Relaxed crystal structures

CaCuIn3 (Pnma), relaxed in r2SCAN:
{"group": "Pnma", "cell": {"a": 8.931, "b": 4.398, "c": 11.705}, "sites": [["Ca", "4c", 0.1877, 0.25, 0.0019], ["Cu", "4c", 0.1112, 0.25, 0.6386], ["In", "4c", 0.0629, 0.25, 0.4132], ["In", "4c", 0.3617, 0.25, 0.2896], ["In", "4c", 0.3927, 0.25, 0.7049]]}

AcCuIn4 (Cmcm), relaxed in r2SCAN:
{"group": "Cmcm", "cell": {"a": 4.573, "b": 17.614, "c": 7.42}, "sites": [["Ac", "4c", 0, 0.3864, 0.25], ["Cu", "4c", 0, 0.7289, 0.25], ["In", "4a", 0, 0, 0], ["In", "4c", 0, 0.5789, 0.25], ["In", "8f", 0, 0.1885, 0.052]]}

NdCu6In6 (Immm), relaxed in r2SCAN:
{"group": "Immm", "cell": {"a": 5.434, "b": 9.154, "c": 9.255}, "sites": [["Nd", "2a", 0, 0, 0], ["Cu", "4h", 0, 0.264, 0.5], ["Cu", "8k", 0.25, 0.25, 0.25], ["In", "4g", 0, 0.339, 0], ["In", "4i", 0, 0, 0.344], ["In", "4j", 0.5, 0, 0.1865]]}

SrCuIn4 (Cmcm), relaxed in r2SCAN:
{"group": "Cmcm", "cell": {"a": 4.53, "b": 17.178, "c": 7.494}, "sites": [["Sr", "4c", 0, 0.3796, 0.25], ["Cu", "4c", 0, 0.7273, 0.25], ["In", "4a", 0, 0, 0], ["In", "4c", 0, 0.5732, 0.25], ["In", "8f", 0, 0.1869, 0.0514]]}

LaCuIn4 (Cmcm), relaxed in r2SCAN:
{"group": "Cmcm", "cell": {"a": 4.5, "b": 17.285, "c": 7.328}, "sites": [["La", "4c", 0, 0.3868, 0.25], ["Cu", "4c", 0, 0.7282, 0.25], ["In", "4a", 0, 0, 0], ["In", "4c", 0, 0.5768, 0.25], ["In", "8f", 0, 0.1869, 0.0485]]}
